Relaxed structures: I4/mmm In(101) on Fddd TiSi2(111)

7 cells of In(101) on 3 of TiSi2(111), with [1-3-1] along [01-1]; the film is strained by +3.3% and −2.1% in the plane and −0.7% along its normal. The learned potential PET-MAD placed the film on the substrate, for up to three pairs of terminations. DFT then relaxed up to 6 Å on each side of the interface, with the rest of the substrate held and the rest of the film rigid, and the same atoms of each slab alone.

The interface (In35Si48Ti24), relaxed in r2SCAN+rVV10:
107
Lattice="-3.557 4.729 0 -10.7125 -4.729 0 0 0 40.32" pbc="T T F"
Si -11.875 -0.76 6.92
Si -7.118 -0.76 6.92
Si -2.362 -0.76 6.92
Si -10.578 -2.696 7.499
Si -9.378 2.034 7.499
Si -4.622 2.034 7.499
Ti -9.451 -0.42 7.843
Ti -4.694 -0.42 7.843
Ti -3.495 4.31 7.843
Ti -8.276 -3.191 8.643
Ti -7.077 1.538 8.643
Ti -2.32 1.538 8.643
Si -11.788 -0.974 9.255
Si -7.031 -0.974 9.255
Si -2.275 -0.974 9.255
Si -10.624 -3.79 9.985
Si -9.424 0.939 9.985
Si -4.668 0.939 9.985
Si -9.494 -1.561 10.257
Si -4.738 -1.561 10.257
Si -3.538 3.168 10.257
Si -11.896 0.415 11.231
Si -7.139 0.415 11.231
Si -2.382 0.415 11.231
Ti -11.838 -2.147 11.541
Ti -7.081 -2.147 11.541
Ti -5.882 2.582 11.541
Ti -9.471 -0.218 12.448
Ti -4.715 -0.218 12.448
Ti -3.515 4.511 12.448
Si -9.451 -2.74 12.772
Si -8.251 1.989 12.772
Si -3.495 1.989 12.772
Si -11.829 -0.826 13.701
Si -7.072 -0.826 13.701
Si -2.316 -0.826 13.701
Si -10.692 1.402 13.982
Si -5.935 1.402 13.982
Si -1.179 1.402 13.982
Si -9.513 -1.414 14.911
Si -4.756 -1.414 14.911
Si -3.557 3.315 14.911
Ti -9.492 -3.936 15.235
Ti -8.293 0.793 15.235
Ti -3.536 0.793 15.235
Ti -11.883 -2.017 16.161
Ti -7.134 -2.01 16.151
Ti -5.932 2.713 16.152
Si -10.659 0.176 16.442
Si -5.9 0.177 16.444
Si -1.145 0.173 16.448
Si -9.476 -2.596 17.423
Si -8.286 2.142 17.417
Si -3.518 2.127 17.423
Si -13.094 -0.375 17.686
Si -8.353 -0.369 17.672
Si -3.584 -0.378 17.682
Si -10.68 1.513 18.497
Si -5.937 1.504 18.504
Si -1.133 1.49 18.528
Ti -10.715 -0.986 19.006
Ti -5.971 -0.993 19.031
Ti -4.746 3.708 19.044
Ti -9.522 -3.869 19.904
Ti -8.349 0.886 19.859
Ti -3.597 0.867 19.88
Si -8.364 -1.618 20.059
Si -7.149 3.088 20.057
Si -2.344 3.056 20.051
Si -1.21 0.899 20.899
Si -5.949 0.998 20.904
Si -10.679 1.119 20.896
In -4.2 2.853 22.212
In -5.796 -1.528 22.316
In -12.125 -0.539 22.601
In -8.96 -0.46 22.613
In -3.03 -0.004 22.829
In -10.44 -3.023 22.988
In -6.952 1.629 23.434
In -3.552 2.198 25.255
In -8.61 -1.813 25.551
In -9.272 1.403 25.591
In -11.266 -3.831 25.742
In -11.825 -0.497 25.677
In -5.94 -0.05 25.719
In -2.912 -1.127 25.792
In -7.482 -3.268 28.357
In -10.537 -1.916 28.357
In -4.93 -1.241 28.357
In -13.592 -0.565 28.357
In -7.985 0.11 28.357
In -2.377 0.786 28.357
In -5.432 2.137 28.357
In -9.371 -3.487 30.96
In -12.426 -2.135 30.96
In -6.819 -1.46 30.96
In -9.873 -0.109 30.96
In -4.266 0.567 30.96
In -7.321 1.918 30.96
In -4.768 3.945 30.96
In -11.275 -3.721 33.642
In -8.723 -1.694 33.642
In -3.115 -1.019 33.642
In -11.777 -0.343 33.642
In -6.17 0.332 33.642
In -9.225 1.684 33.642
In -3.618 2.359 33.642

The strained slab of I4/mmm In(101) alone (In35), relaxed in r2SCAN+rVV10:
35
Lattice="-3.557 4.729 0 -10.7125 -4.729 0 0 0 24" pbc="T T F"
In -9.233 -3.711 6.709
In -12.291 -2.365 6.706
In -6.674 -1.695 6.705
In -9.737 -0.344 6.708
In -4.122 0.329 6.703
In -7.176 1.679 6.704
In -4.627 3.716 6.708
In -11.182 -3.902 9.419
In -8.625 -1.877 9.419
In -3.025 -1.199 9.417
In -11.685 -0.528 9.419
In -6.077 0.153 9.417
In -9.132 1.499 9.415
In -3.527 2.177 9.417
In -10.556 -1.995 11.998
In -4.949 -1.319 11.998
In -13.611 -0.644 11.998
In -8.004 0.032 11.998
In -2.396 0.707 11.998
In -11.058 1.383 11.998
In -5.451 2.059 11.998
In -9.39 -3.565 14.601
In -12.445 -2.214 14.601
In -6.838 -1.538 14.601
In -9.893 -0.187 14.601
In -4.285 0.488 14.601
In -7.34 1.84 14.601
In -4.787 3.866 14.601
In -11.294 -3.8 17.283
In -8.742 -1.773 17.283
In -3.134 -1.097 17.283
In -11.796 -0.422 17.283
In -6.189 0.254 17.283
In -9.244 1.605 17.283
In -3.637 2.281 17.283
